Relaxed structures from a DFT study of acetic acid adsorbed on bare anatase TiO2(101)

They can include metastable forms and reference structures, such as a clean host or a free molecule. Learned potentials proposed many of the starting structures, and made any amorphous part.

A slab (2 C, 4 H, 98 O and 48 Ti atoms), relaxed in r2SCAN+rVV10 with the first 36 atoms held:
152
Lattice="11.3252 0 0 0 10.2475 0 0 0 34" pbc="T T F"
O 3.773 1.525 5
O 7.548 1.525 5
O 11.323 1.525 5
O 1.885 6.649 5
O 5.661 6.649 5
O 9.436 6.649 5
O 1.886 3.627 5.66
O 5.661 3.627 5.66
O 9.436 3.627 5.66
O 3.773 8.751 5.66
O 7.548 8.751 5.66
O 11.323 8.751 5.66
Ti 3.774 3.12 5.878
Ti 7.549 3.12 5.878
Ti 11.324 3.12 5.878
Ti 1.886 8.243 5.878
Ti 5.661 8.243 5.878
Ti 9.436 8.243 5.878
Ti 3.773 0.345 6.408
Ti 7.548 0.345 6.408
Ti 11.323 0.345 6.408
O 3.773 5.083 6.402
O 7.548 5.083 6.402
O 11.323 5.083 6.402
Ti 1.885 5.469 6.408
Ti 5.66 5.469 6.408
Ti 9.435 5.469 6.408
O 1.886 10.207 6.402
O 5.661 10.207 6.402
O 9.436 10.207 6.402
O 3.773 2.171 7.378
O 7.549 2.171 7.378
O 11.324 2.171 7.378
O 1.886 7.295 7.378
O 5.661 7.295 7.378
O 9.436 7.295 7.378
O 1.886 5.043 8.449
O 9.436 5.042 8.447
O 5.661 5.044 8.45
O 0 10.162 8.452
O 3.773 10.158 8.463
O 7.547 10.162 8.452
Ti -0.001 1.669 9.321
Ti 3.773 1.652 9.32
Ti 7.549 1.669 9.321
Ti 1.887 6.796 9.319
Ti 5.659 6.798 9.318
Ti 9.436 6.797 9.319
O 1.888 2.065 9.372
O 5.66 2.066 9.372
O 9.436 2.068 9.368
O 3.773 7.195 9.373
O 7.547 7.196 9.37
O 11.324 7.196 9.37
O 0 3.565 9.935
O 3.774 3.565 9.932
O 7.548 3.565 9.936
O 9.436 8.689 9.95
Ti 1.891 3.947 9.985
Ti 5.656 3.946 9.984
Ti 9.436 3.95 9.983
O 1.887 8.687 9.954
O 5.66 8.687 9.953
Ti 3.773 9.068 10.026
Ti 7.548 9.076 9.993
Ti 11.324 9.077 9.994
O 7.55 0.61 10.843
O 11.323 0.61 10.844
O 1.891 5.736 10.843
O 5.654 5.737 10.845
O 9.435 5.734 10.838
O 3.774 0.603 10.854
O 1.891 3.532 11.947
O 5.657 3.533 11.948
O 9.438 3.532 11.95
O 3.773 8.639 12
O 0.005 8.655 11.964
O 7.54 8.654 11.964
Ti -0.001 0.191 12.816
Ti 3.773 0.157 12.82
Ti 7.552 0.19 12.815
Ti 1.887 5.323 12.799
Ti 5.656 5.328 12.794
Ti 9.435 5.319 12.802
O 1.889 0.57 12.86
O 5.659 0.57 12.861
O 9.437 0.573 12.861
O 3.773 5.702 12.883
O 7.545 5.709 12.853
O 11.324 5.709 12.853
O -0.001 2.071 13.423
O 3.775 2.07 13.427
O 7.55 2.071 13.418
O 9.435 7.2 13.421
Ti 1.894 2.464 13.464
Ti 5.655 2.459 13.459
Ti 9.437 2.475 13.474
O 1.885 7.188 13.469
O 5.659 7.187 13.475
Ti 7.549 7.598 13.489
Ti 11.322 7.598 13.488
Ti 3.771 7.578 13.589
O 1.872 4.221 14.33
O 5.671 4.221 14.334
O 9.432 4.229 14.337
O 0.003 9.359 14.357
O 3.773 9.356 14.382
O 7.546 9.358 14.356
O 1.886 1.98 15.413
O 5.675 1.982 15.413
O 9.435 1.98 15.425
O 7.589 7.119 15.431
O 11.286 7.12 15.428
O 3.763 7.109 15.527
Ti 1.886 3.841 16.337
Ti 5.645 3.866 16.315
O 3.771 4.227 16.333
Ti 9.432 3.807 16.383
O 7.552 4.202 16.365
O 11.312 4.205 16.358
Ti 0.005 8.944 16.402
Ti 3.77 8.915 16.416
Ti 7.549 8.943 16.401
O 1.888 9.333 16.415
O 5.66 9.343 16.405
O 9.435 9.334 16.406
Ti 5.656 1.044 16.907
Ti 9.438 1.038 16.927
Ti 1.896 1.058 16.924
Ti 7.563 6.162 16.923
Ti 11.307 6.161 16.919
O 1.85 5.667 17.106
O 5.689 5.669 17.09
Ti 3.764 6.149 17.139
O 0.002 0.543 17.156
O 7.544 0.546 17.157
O 3.776 0.558 17.155
O 9.434 5.64 17.179
O 9.438 2.64 17.802
O 1.893 2.674 17.78
O 5.617 2.674 17.792
O 0 7.76 17.805
O 7.542 7.762 17.805
O 3.785 7.811 17.876
H 4.765 3.072 19.042
O 3.746 5.211 19.006
O 4.133 3.175 19.832
C 3.479 4.295 19.793
H 1.485 3.958 20.281
C 2.358 4.406 20.765
H 2.145 5.449 20.982
H 2.564 3.84 21.67

A slab (2 C, 4 H, 98 O and 48 Ti atoms), relaxed in r2SCAN+rVV10 with the first 36 atoms held:
152
Lattice="11.3252 0 0 0 10.2475 0 0 0 34" pbc="T T F"
O 3.773 1.525 5
O 7.548 1.525 5
O 11.323 1.525 5
O 1.885 6.649 5
O 5.661 6.649 5
O 9.436 6.649 5
O 1.886 3.627 5.66
O 5.661 3.627 5.66
O 9.436 3.627 5.66
O 3.773 8.751 5.66
O 7.548 8.751 5.66
O 11.323 8.751 5.66
Ti 3.774 3.12 5.878
Ti 7.549 3.12 5.878
Ti 11.324 3.12 5.878
Ti 1.886 8.243 5.878
Ti 5.661 8.243 5.878
Ti 9.436 8.243 5.878
Ti 3.773 0.345 6.408
Ti 7.548 0.345 6.408
Ti 11.323 0.345 6.408
O 3.773 5.083 6.402
O 7.548 5.083 6.402
O 11.323 5.083 6.402
Ti 1.885 5.469 6.408
Ti 5.66 5.469 6.408
Ti 9.435 5.469 6.408
O 1.886 10.207 6.402
O 5.661 10.207 6.402
O 9.436 10.207 6.402
O 3.773 2.171 7.378
O 7.549 2.171 7.378
O 11.324 2.171 7.378
O 1.886 7.295 7.378
O 5.661 7.295 7.378
O 9.436 7.295 7.378
O 3.773 10.166 8.448
O 11.324 10.167 8.45
O 1.884 5.038 8.452
O 5.663 5.038 8.451
O 9.436 5.034 8.462
O 7.548 10.167 8.45
Ti 3.774 1.673 9.319
Ti 7.551 1.674 9.318
Ti 11.323 1.672 9.319
Ti 1.885 6.793 9.322
Ti 5.661 6.793 9.321
Ti 9.436 6.775 9.32
O 1.886 2.072 9.371
O 5.662 2.072 9.37
O 9.436 2.071 9.373
O 3.774 7.192 9.368
O 7.55 7.19 9.372
O 11.322 7.189 9.372
O 3.774 3.565 9.949
O 1.885 8.689 9.936
O 5.662 8.688 9.937
O 9.436 8.688 9.933
O 7.55 3.564 9.953
O 11.323 3.564 9.954
Ti 9.437 3.944 10.026
Ti 1.886 3.953 9.994
Ti 5.662 3.952 9.993
Ti 3.773 9.074 9.983
Ti 7.553 9.07 9.984
Ti 11.319 9.07 9.985
O 3.775 0.61 10.839
O 7.556 0.613 10.845
O 11.318 0.612 10.843
O 1.887 5.734 10.844
O 5.66 5.733 10.844
O 9.435 5.727 10.854
O 7.553 8.657 11.949
O 11.318 8.655 11.947
O 1.879 3.531 11.964
O 5.67 3.53 11.964
O 9.436 3.515 12
O 3.772 8.656 11.951
Ti 3.775 0.195 12.802
Ti 7.553 0.204 12.794
Ti 11.323 0.199 12.799
Ti 1.886 5.314 12.816
Ti 5.658 5.314 12.815
Ti 9.437 5.281 12.821
O 1.886 0.585 12.853
O 5.665 0.585 12.854
O 9.437 0.578 12.883
O 3.773 5.696 12.861
O 7.551 5.693 12.861
O 11.321 5.693 12.86
O 3.775 2.076 13.421
O 1.886 7.195 13.422
O 5.66 7.195 13.418
O 9.435 7.193 13.427
O -0.001 2.064 13.469
O 7.551 2.063 13.475
Ti 1.888 2.474 13.488
Ti 5.661 2.474 13.489
Ti 3.773 7.598 13.474
Ti 7.555 7.583 13.459
Ti 11.316 7.587 13.464
Ti 9.439 2.454 13.59
O 0.013 9.345 14.33
O 7.539 9.345 14.334
O 3.778 9.352 14.338
O 1.882 4.235 14.357
O 5.664 4.234 14.356
O 9.437 4.232 14.383
O 1.924 1.996 15.428
O 5.621 1.995 15.431
O 3.775 7.104 15.425
O 7.535 7.106 15.413
O 11.323 7.103 15.412
O 9.447 1.985 15.528
Ti -0.001 8.964 16.336
Ti 7.565 8.99 16.315
O 9.44 9.35 16.333
Ti 1.88 3.82 16.402
Ti 5.661 3.82 16.401
Ti 9.44 3.79 16.417
O 3.775 4.21 16.406
O 7.55 4.219 16.405
O 11.322 4.209 16.415
Ti 3.778 8.931 16.383
O 1.899 9.329 16.357
O 5.658 9.326 16.365
Ti 1.904 1.037 16.918
Ti 5.647 1.038 16.923
Ti 3.772 6.162 16.927
Ti 7.554 6.167 16.908
Ti 11.314 6.181 16.923
O 0.035 0.542 17.106
O 7.522 0.545 17.09
Ti 9.446 1.025 17.14
O 3.776 0.516 17.179
O 1.883 5.667 17.156
O 5.666 5.669 17.157
O 9.434 5.682 17.155
O 1.885 2.636 17.805
O 5.668 2.638 17.805
O 3.772 7.763 17.803
O 7.593 7.798 17.793
O 11.318 7.798 17.779
O 9.425 2.687 17.877
O 9.465 0.083 19.004
H 8.448 8.194 19.045
O 9.087 8.294 19.829
C 9.744 9.411 19.784
H 0.42 9.068 20.233
C 10.882 9.515 20.736
H 11.101 0.309 20.955
H 10.691 8.944 21.642

A slab (2 C, 4 H, 98 O and 48 Ti atoms), relaxed in r2SCAN+rVV10 with the first 36 atoms held:
152
Lattice="11.3252 0 0 0 10.2475 0 0 0 34" pbc="T T F"
O 3.773 1.525 5
O 7.548 1.525 5
O 11.323 1.525 5
O 1.885 6.649 5
O 5.661 6.649 5
O 9.436 6.649 5
O 1.886 3.627 5.66
O 5.661 3.627 5.66
O 9.436 3.627 5.66
O 3.773 8.751 5.66
O 7.548 8.751 5.66
O 11.323 8.751 5.66
Ti 3.774 3.12 5.878
Ti 7.549 3.12 5.878
Ti 11.324 3.12 5.878
Ti 1.886 8.243 5.878
Ti 5.661 8.243 5.878
Ti 9.436 8.243 5.878
Ti 3.773 0.345 6.408
Ti 7.548 0.345 6.408
Ti 11.323 0.345 6.408
O 3.773 5.083 6.402
O 7.548 5.083 6.402
O 11.323 5.083 6.402
Ti 1.885 5.469 6.408
Ti 5.66 5.469 6.408
Ti 9.435 5.469 6.408
O 1.886 10.207 6.402
O 5.661 10.207 6.402
O 9.436 10.207 6.402
O 3.773 2.171 7.378
O 7.549 2.171 7.378
O 11.324 2.171 7.378
O 1.886 7.295 7.378
O 5.661 7.295 7.378
O 9.436 7.295 7.378
O 3.773 10.167 8.45
O 7.548 10.166 8.448
O 1.886 5.034 8.462
O 5.659 5.038 8.452
O 9.438 5.038 8.451
O 11.323 10.167 8.45
Ti 0 1.674 9.318
Ti 3.773 1.672 9.319
Ti 7.549 1.673 9.319
Ti 1.886 6.775 9.32
Ti 5.66 6.793 9.322
Ti 9.436 6.793 9.321
O 1.886 2.071 9.374
O 5.661 2.072 9.37
O 9.437 2.072 9.37
O 0 7.19 9.372
O 3.772 7.189 9.372
O 7.548 7.192 9.368
O 7.549 3.565 9.949
O 1.885 8.688 9.933
O 5.66 8.689 9.936
O 9.437 8.688 9.937
O 0 3.564 9.953
O 3.773 3.564 9.954
Ti 1.886 3.944 10.026
Ti 5.66 3.953 9.994
Ti 9.437 3.952 9.993
Ti 0.003 9.07 9.984
Ti 3.768 9.071 9.985
Ti 7.548 9.074 9.984
O 0.005 0.613 10.845
O 3.768 0.612 10.844
O 7.55 0.61 10.839
O 5.662 5.734 10.844
O 9.434 5.733 10.844
O 1.885 5.727 10.854
O 0.003 8.657 11.949
O 3.768 8.655 11.947
O 1.886 3.515 12
O 5.654 3.532 11.964
O 9.445 3.53 11.964
O 7.547 8.656 11.951
Ti 0.003 0.205 12.794
Ti 3.772 0.199 12.799
Ti 7.549 0.196 12.802
Ti 1.887 5.281 12.821
Ti 5.66 5.314 12.817
Ti 9.433 5.314 12.815
O 1.886 0.579 12.883
O 5.661 0.585 12.853
O 9.439 0.586 12.854
O 0 5.693 12.861
O 3.77 5.693 12.86
O 7.548 5.696 12.861
O 7.549 2.076 13.422
O 1.885 7.193 13.428
O 5.661 7.195 13.423
O 9.435 7.195 13.418
O 0 2.063 13.475
O 3.774 2.064 13.469
Ti 5.663 2.474 13.488
Ti 9.435 2.474 13.489
Ti 0.004 7.583 13.459
Ti 3.766 7.588 13.464
Ti 7.548 7.598 13.474
Ti 1.888 2.454 13.589
O 3.788 9.345 14.33
O 11.314 9.345 14.334
O 7.552 9.352 14.338
O 1.886 4.233 14.382
O 5.657 4.235 14.357
O 9.438 4.235 14.356
O 5.698 1.996 15.429
O 9.396 1.995 15.431
O 3.773 7.103 15.413
O 7.55 7.104 15.425
O 11.31 7.106 15.413
O 1.896 1.985 15.527
Ti 0.014 8.99 16.315
Ti 3.773 8.965 16.337
O 1.889 9.35 16.333
Ti 1.889 3.791 16.417
Ti 5.655 3.821 16.402
Ti 9.436 3.82 16.401
O -0.001 4.219 16.405
O 3.771 4.21 16.415
O 7.549 4.21 16.406
Ti 7.552 8.931 16.383
O 5.673 9.329 16.358
O 9.433 9.326 16.365
Ti 5.678 1.037 16.919
Ti 9.421 1.038 16.923
Ti 0.003 6.168 16.907
Ti 3.764 6.182 16.924
Ti 7.546 6.162 16.928
O 3.809 0.543 17.106
O 11.296 0.546 17.091
Ti 1.895 1.026 17.139
O 7.551 0.516 17.179
O 1.883 5.682 17.155
O 5.657 5.667 17.156
O 9.441 5.67 17.157
O 5.66 2.636 17.805
O 9.443 2.638 17.805
O 0.042 7.798 17.792
O 3.766 7.798 17.78
O 7.547 7.764 17.803
O 1.874 2.687 17.876
O 1.914 0.087 19.005
H 0.896 8.196 19.043
O 1.529 8.299 19.832
C 2.184 9.418 19.791
H 4.179 9.079 20.272
C 3.308 9.527 20.76
H 3.523 0.323 20.975
H 3.104 8.962 21.666

A slab (2 C, 4 H, 98 O and 48 Ti atoms), relaxed in r2SCAN+rVV10 with the first 36 atoms held:
152
Lattice="11.3252 0 0 0 10.2475 0 0 0 34" pbc="T T F"
O 3.773 1.525 5
O 7.548 1.525 5
O 11.323 1.525 5
O 1.885 6.649 5
O 5.661 6.649 5
O 9.436 6.649 5
O 1.886 3.627 5.66
O 5.661 3.627 5.66
O 9.436 3.627 5.66
O 3.773 8.751 5.66
O 7.548 8.751 5.66
O 11.323 8.751 5.66
Ti 3.774 3.12 5.878
Ti 7.549 3.12 5.878
Ti 11.324 3.12 5.878
Ti 1.886 8.243 5.878
Ti 5.661 8.243 5.878
Ti 9.436 8.243 5.878
Ti 3.773 0.345 6.408
Ti 7.548 0.345 6.408
Ti 11.323 0.345 6.408
O 3.773 5.083 6.402
O 7.548 5.083 6.402
O 11.323 5.083 6.402
Ti 1.885 5.469 6.408
Ti 5.66 5.469 6.408
Ti 9.435 5.469 6.408
O 1.886 10.207 6.402
O 5.661 10.207 6.402
O 9.436 10.207 6.402
O 3.773 2.171 7.378
O 7.549 2.171 7.378
O 11.324 2.171 7.378
O 1.886 7.295 7.378
O 5.661 7.295 7.378
O 9.436 7.295 7.378
O 7.549 10.166 8.448
O 11.323 10.167 8.45
O 1.885 5.034 8.462
O 5.659 5.038 8.451
O 9.437 5.038 8.452
O 3.774 10.167 8.45
Ti -0.001 1.672 9.319
Ti 3.772 1.674 9.318
Ti 7.548 1.673 9.319
Ti 1.886 6.775 9.32
Ti 5.661 6.793 9.321
Ti 9.437 6.793 9.322
O 1.886 2.071 9.374
O 5.66 2.072 9.37
O 9.436 2.072 9.37
O 0 7.189 9.372
O 3.772 7.19 9.372
O 7.549 7.192 9.368
O 7.548 3.565 9.95
O 1.886 8.688 9.933
O 5.66 8.688 9.937
O 9.437 8.689 9.936
O -0.001 3.564 9.954
O 3.772 3.564 9.953
Ti 1.885 3.944 10.026
Ti 5.66 3.952 9.993
Ti 9.437 3.953 9.994
Ti 0.004 9.071 9.985
Ti 3.769 9.07 9.984
Ti 7.549 9.074 9.984
O 0.004 0.612 10.844
O 3.767 0.613 10.845
O 7.547 0.61 10.839
O 5.663 5.733 10.844
O 9.435 5.734 10.844
O 1.887 5.727 10.854
O 0.004 8.655 11.947
O 3.769 8.657 11.949
O 1.886 3.515 12
O 5.652 3.53 11.964
O 9.443 3.531 11.964
O 7.55 8.656 11.951
Ti 0 0.199 12.799
Ti 3.769 0.205 12.794
Ti 7.548 0.195 12.803
Ti 1.885 5.281 12.821
Ti 5.664 5.314 12.815
Ti 9.437 5.314 12.817
O 1.886 0.578 12.883
O 5.658 0.585 12.854
O 9.436 0.585 12.853
O 0.002 5.693 12.86
O 3.772 5.693 12.861
O 7.55 5.696 12.861
O 7.548 2.076 13.422
O 1.887 7.193 13.428
O 5.663 7.195 13.419
O 9.437 7.195 13.423
O 3.772 2.063 13.475
O 11.323 2.064 13.469
Ti 5.662 2.474 13.489
Ti 9.435 2.474 13.488
Ti 0.006 7.588 13.464
Ti 3.767 7.583 13.459
Ti 7.549 7.598 13.474
Ti 1.884 2.454 13.589
O 3.784 9.345 14.334
O 11.31 9.345 14.33
O 7.545 9.352 14.338
O 1.886 4.232 14.383
O 5.659 4.235 14.356
O 9.441 4.235 14.357
O 5.701 1.995 15.431
O 9.399 1.996 15.429
O -0.001 7.103 15.413
O 3.787 7.106 15.413
O 7.548 7.104 15.425
O 1.876 1.985 15.528
Ti -0.001 8.964 16.338
Ti 3.758 8.99 16.315
O 1.884 9.35 16.333
Ti 1.883 3.791 16.417
Ti 5.662 3.82 16.401
Ti 9.443 3.82 16.402
O 0.001 4.209 16.415
O 3.773 4.219 16.405
O 7.548 4.21 16.406
Ti 7.545 8.931 16.384
O 5.665 9.326 16.365
O 9.425 9.328 16.358
Ti 5.676 1.038 16.923
Ti 9.42 1.037 16.919
Ti 0.009 6.181 16.924
Ti 3.769 6.167 16.907
Ti 7.551 6.162 16.928
O 3.801 0.545 17.091
O 11.288 0.543 17.106
Ti 1.877 1.026 17.14
O 7.547 0.516 17.179
O 1.889 5.681 17.155
O 5.657 5.669 17.157
O 9.44 5.667 17.156
O 5.655 2.638 17.805
O 9.438 2.636 17.805
O 0.007 7.797 17.781
O 3.73 7.798 17.792
O 7.55 7.763 17.803
O 1.898 2.687 17.877
O 1.857 0.088 19.007
H 2.879 8.197 19.04
O 2.253 8.302 19.834
C 1.597 9.421 19.798
H 10.93 9.093 20.299
C 0.484 9.533 20.78
H 0.279 0.329 21.002
H 0.694 8.963 21.681

A slab (96 O and 48 Ti atoms), relaxed in r2SCAN+rVV10 with the first 36 atoms held:
144
Lattice="11.3252 0 0 0 10.2475 0 0 0 30" pbc="T T F"
O 3.773 1.525 5
O 7.548 1.525 5
O 11.323 1.525 5
O 1.885 6.649 5
O 5.661 6.649 5
O 9.436 6.649 5
O 1.886 3.627 5.66
O 5.661 3.627 5.66
O 9.436 3.627 5.66
O 3.773 8.751 5.66
O 7.548 8.751 5.66
O 11.323 8.751 5.66
Ti 3.774 3.12 5.878
Ti 7.549 3.12 5.878
Ti 11.324 3.12 5.878
Ti 1.886 8.243 5.878
Ti 5.661 8.243 5.878
Ti 9.436 8.243 5.878
Ti 3.773 0.345 6.408
Ti 7.548 0.345 6.408
Ti 11.323 0.345 6.408
O 3.773 5.083 6.402
O 7.548 5.083 6.402
O 11.323 5.083 6.402
Ti 1.885 5.469 6.408
Ti 5.66 5.469 6.408
Ti 9.435 5.469 6.408
O 1.886 10.207 6.402
O 5.661 10.207 6.402
O 9.436 10.207 6.402
O 3.773 2.171 7.378
O 7.549 2.171 7.378
O 11.324 2.171 7.378
O 1.886 7.295 7.378
O 5.661 7.295 7.378
O 9.436 7.295 7.378
O 1.885 5.04 8.451
O 5.661 5.04 8.451
O 9.436 5.04 8.451
O 3.773 10.164 8.451
O 7.548 10.164 8.451
O 11.324 10.164 8.452
Ti 3.773 1.669 9.322
Ti 7.548 1.669 9.322
Ti 11.324 1.669 9.322
Ti 1.886 6.793 9.322
Ti 5.661 6.793 9.322
Ti 9.436 6.793 9.322
O 1.886 2.07 9.371
O 5.661 2.07 9.371
O 9.436 2.069 9.371
O 3.773 7.193 9.37
O 7.548 7.193 9.37
O 11.324 7.193 9.37
O 3.773 3.565 9.943
O 7.548 3.565 9.943
O 11.323 3.565 9.943
O 1.886 8.688 9.944
O 5.661 8.688 9.944
O 9.436 8.688 9.944
Ti 1.886 3.951 9.991
Ti 5.661 3.951 9.991
Ti 9.436 3.951 9.991
Ti 3.773 9.075 9.991
Ti 7.549 9.075 9.991
Ti 11.323 9.075 9.991
O 3.773 0.608 10.845
O 7.549 0.608 10.845
O 11.323 0.608 10.845
O 1.886 5.732 10.845
O 5.661 5.732 10.845
O 9.436 5.732 10.845
O 1.886 3.525 11.961
O 5.661 3.525 11.96
O 9.436 3.525 11.961
O 3.774 8.649 11.961
O 7.548 8.649 11.961
O 11.324 8.649 11.96
Ti 3.773 0.183 12.815
Ti 7.548 0.184 12.815
Ti 11.324 0.184 12.815
Ti 1.886 5.308 12.815
Ti 5.661 5.308 12.815
Ti 9.436 5.307 12.815
O 1.886 0.57 12.862
O 5.661 0.57 12.862
O 9.436 0.57 12.862
O 3.774 5.694 12.862
O 7.548 5.693 12.862
O 11.324 5.694 12.862
O 3.773 2.065 13.437
O 7.548 2.064 13.437
O 11.324 2.064 13.437
O 1.886 7.188 13.437
O 5.661 7.188 13.438
O 9.436 7.188 13.437
Ti 1.886 2.466 13.485
Ti 5.661 2.466 13.485
Ti 9.436 2.466 13.485
Ti 3.774 7.59 13.485
Ti 7.548 7.59 13.484
Ti 11.324 7.59 13.484
O 1.887 4.218 14.353
O 5.661 4.218 14.353
O 9.436 4.218 14.352
O 3.773 9.342 14.352
O 7.549 9.342 14.352
O 11.324 9.342 14.352
O 1.886 1.964 15.431
O 5.661 1.964 15.432
O 9.436 1.965 15.432
O 3.774 7.089 15.432
O 7.549 7.089 15.432
O 11.323 7.089 15.432
Ti 1.886 3.793 16.397
Ti 5.661 3.793 16.396
Ti 9.436 3.793 16.397
O 3.774 4.182 16.391
O 7.549 4.183 16.39
O 11.324 4.183 16.39
Ti 3.774 8.916 16.397
Ti 7.549 8.917 16.397
Ti 11.324 8.917 16.396
O 1.886 9.306 16.39
O 5.661 9.306 16.39
O 9.436 9.307 16.39
Ti 1.886 1.016 16.932
Ti 5.661 1.016 16.932
Ti 9.436 1.017 16.931
Ti 3.774 6.139 16.931
Ti 7.548 6.14 16.931
Ti 11.324 6.14 16.931
O 3.773 0.511 17.155
O 7.549 0.512 17.155
O 11.323 0.512 17.154
O 1.886 5.635 17.154
O 5.661 5.635 17.154
O 9.436 5.635 17.154
O 1.885 2.617 17.805
O 5.662 2.617 17.805
O 9.436 2.617 17.805
O 3.774 7.74 17.805
O 7.549 7.741 17.805
O 11.324 7.741 17.805
